Relaxed surfaces of RbCsAg2PdTe3 (P21/m)

Miller indices refer to the conventional cell with roughly a = 4.8 Å, b = 4.8 Å, c = 21.6 Å, beta = 90.3°. A slab's termination, or an adsorbate's site, needn't be the most stable one. Unless it was free, the lattice is the bulk crystal's, which may come from another functional.

A (001) slab with O added as an adsorbate (4 Ag, 2 Cs, 1 O, 2 Pd, 2 Rb and 6 Te atoms), relaxed in RPBE with the first 12 atoms held:
17
Lattice="4.9716 0 0 0 5.0284 0 0 0 36.2369" pbc="T T F"
Cs 1.243 1.276 6.944
Te 3.729 3.791 8.308
Ag 3.729 1.273 10.009
Ag 1.243 3.792 10.012
Te 1.243 1.277 11.571
Rb 3.729 3.801 13.129
Te 1.243 1.678 16.038
Pd 3.729 0.802 16.735
Pd 1.243 4.226 17.002
Te 3.729 3.351 17.698
Rb 1.243 1.227 20.608
Te 3.729 3.751 22.166
Ag 1.243 4.426 23.642
Ag 3.729 1.211 23.801
Te 1.243 1.781 25.29
O 1.243 1.209 27.17
Cs 3.729 4.423 27.271

A (001) slab (4 Ag, 2 Cs, 2 Pd, 2 Rb and 6 Te atoms), relaxed in RPBE with the first 12 atoms held:
16
Lattice="4.9716 0 0 0 5.0284 0 0 0 36.2369" pbc="T T F"
Cs 1.243 1.276 6.944
Te 3.729 3.791 8.308
Ag 3.729 1.273 10.009
Ag 1.243 3.792 10.012
Te 1.243 1.277 11.571
Rb 3.729 3.801 13.129
Te 1.243 1.678 16.038
Pd 3.729 0.802 16.735
Pd 1.243 4.226 17.002
Te 3.729 3.351 17.698
Rb 1.243 1.227 20.608
Te 3.729 3.751 22.166
Ag 3.729 1.24 23.724
Ag 1.243 3.797 23.723
Te 1.243 1.261 25.426
Cs 3.729 3.771 26.791
